Relaxed surfaces of YCuS2 (Pnma)

Miller indices refer to the conventional cell with roughly a = 13.4 Å, b = 3.9 Å, c = 6.3 Å. A slab's termination, or an adsorbate's site, needn't be the most stable one. Unless it was free, the lattice is the bulk crystal's, which may come from another functional.

A (001) slab (8 Cu, 16 S and 8 Y atoms), relaxed in r2SCAN:
32
Lattice="3.9464 0 0 0 13.4527 0 0 0 29.3938" pbc="T T F"
Cu 2.96 12.984 8.008
S 2.96 10.787 8.296
S 0.987 0.637 8.407
Y 0.987 11.529 9.82
Y 2.96 1.597 10.099
Cu 0.987 7.264 11.186
S 0.987 2.743 11.459
S 2.96 6.21 11.55
S 0.987 9.469 11.606
S 2.96 12.878 11.566
Cu 0.987 0.602 12.37
Y 0.987 4.933 13.101
Y 2.96 8.567 13.17
Cu 2.96 12.872 13.899
S 2.96 4.016 14.633
S 0.987 0.537 14.706
S 0.987 7.263 14.687
S 2.96 10.743 14.761
Cu 2.96 6.145 15.494
Y 2.96 1.841 16.224
Y 0.987 11.659 16.293
Cu 0.987 7.329 17.023
S 0.987 2.742 17.788
S 2.96 6.151 17.827
S 2.96 12.936 17.844
S 0.987 9.469 17.935
Cu 0.987 0.538 18.207
Y 2.96 8.323 19.294
Y 0.987 4.803 19.574
S 0.987 7.364 20.987
S 2.96 4.061 21.097
Cu 2.96 6.258 21.386

A (101) slab (8 Cu, 16 S and 8 Y atoms), relaxed in r2SCAN:
32
Lattice="3.9464 0 0 0 14.8318 0 0 0 26.0183" pbc="T T F"
S 0.987 11.746 7.525
Cu 0.987 9.62 8.169
S 0.987 2.494 8.5
Cu 2.96 1.35 8.587
S 2.96 8.791 8.972
Y 2.96 11.639 9.223
Y 2.96 4.149 9.578
S 2.96 14.348 9.857
S 0.987 5.722 10.338
Y 0.987 8.488 10.914
Y 0.987 0.879 10.97
S 0.987 11.189 11.331
S 2.96 2.775 11.842
Cu 0.987 4.188 12.05
Cu 2.96 10.538 12.551
S 2.96 8.22 12.706
S 0.987 14.502 13.312
Cu 0.987 12.184 13.468
Cu 2.96 3.702 13.969
S 0.987 5.115 14.176
S 2.96 11.533 14.687
Y 2.96 7.011 15.048
Y 2.96 14.234 15.104
S 2.96 2.168 15.68
S 0.987 8.374 16.162
Y 0.987 3.741 16.44
Y 0.987 11.083 16.795
S 0.987 13.931 17.047
Cu 0.987 6.54 17.431
S 2.96 5.396 17.519
Cu 2.96 13.102 17.85
S 2.96 10.976 18.493

A (011) slab (16 Cu, 32 S and 16 Y atoms), relaxed in r2SCAN with the first 24 atoms held:
64
Lattice="7.388 0 0 0 13.4527 0 0 0 28.6856" pbc="T T F"
Y 5.273 8.535 11.833
Y 1.579 11.644 11.833
S 2.89 0.522 12.662
S 6.584 6.205 12.662
S 2.931 7.248 12.688
S 6.625 12.931 12.688
Y 0.549 1.809 13.516
Y 4.243 4.917 13.516
Cu 4.873 0.585 13.915
Cu 1.179 6.141 13.915
S 5.519 9.445 14.322
S 1.825 10.734 14.322
S 5.583 2.719 14.363
S 1.889 4.007 14.363
Cu 6.228 7.312 14.771
Cu 2.534 12.867 14.771
Y 3.165 8.535 15.169
Y 6.859 11.644 15.169
S 0.782 0.522 15.998
S 4.476 6.205 15.998
S 0.823 7.248 16.024
S 4.517 12.931 16.024
Y 5.829 1.809 16.853
Y 2.135 4.917 16.853
S 2.321 9.513 7.387
S 6.015 10.666 7.387
Y 0.082 8.751 8.475
Y 3.776 11.428 8.475
Cu 3.207 7.982 8.658
Cu 6.901 12.197 8.658
S 4.986 0.468 9.078
S 1.292 6.258 9.078
S 5.192 7.235 9.329
S 1.498 12.944 9.329
Cu 7.045 0.86 9.979
Cu 3.351 5.867 9.979
Y 2.862 1.638 10.315
Y 6.556 5.089 10.315
S 0.461 2.751 10.886
S 4.155 3.976 10.886
Cu 1.548 7.528 10.94
Cu 5.242 12.651 10.94
S 0.296 9.438 11.007
S 3.99 10.741 11.007
Cu 2.165 0.801 17.746
S 3.417 2.712 17.679
S 7.111 4.015 17.679
Cu 5.859 5.925 17.746
S 3.252 9.477 17.799
S 6.946 10.702 17.799
Y 0.851 8.364 18.37
Y 4.545 11.815 18.37
Cu 4.056 7.586 18.706
Cu 0.362 12.593 18.706
S 5.909 0.509 19.356
S 2.215 6.218 19.356
S 6.116 7.194 19.608
S 2.422 12.985 19.608
Cu 0.506 1.256 20.028
Cu 4.2 5.471 20.028
Y 3.632 2.024 20.21
Y 7.326 4.702 20.21
S 1.392 2.787 21.298
S 5.086 3.939 21.298

A (100) slab (4 Cu, 8 S and 4 Y atoms), relaxed in r2SCAN:
16
Lattice="3.9464 0 0 0 6.2457 0 0 0 27.7095" pbc="T T F"
S 2.96 1.175 7.427
Cu 2.96 2.909 8.647
Y 0.987 0.193 8.893
S 2.96 4.712 9.797
S 0.987 1.573 11.169
Y 2.96 3.175 12.011
Cu 0.987 0.745 13.308
S 0.987 4.645 13.337
S 2.96 1.601 14.372
Cu 2.96 5.501 14.402
Y 0.987 3.071 15.698
S 2.96 4.672 16.541
S 0.987 1.534 17.913
Y 2.96 6.053 18.816
Cu 0.987 3.336 19.062
S 0.987 5.071 20.282
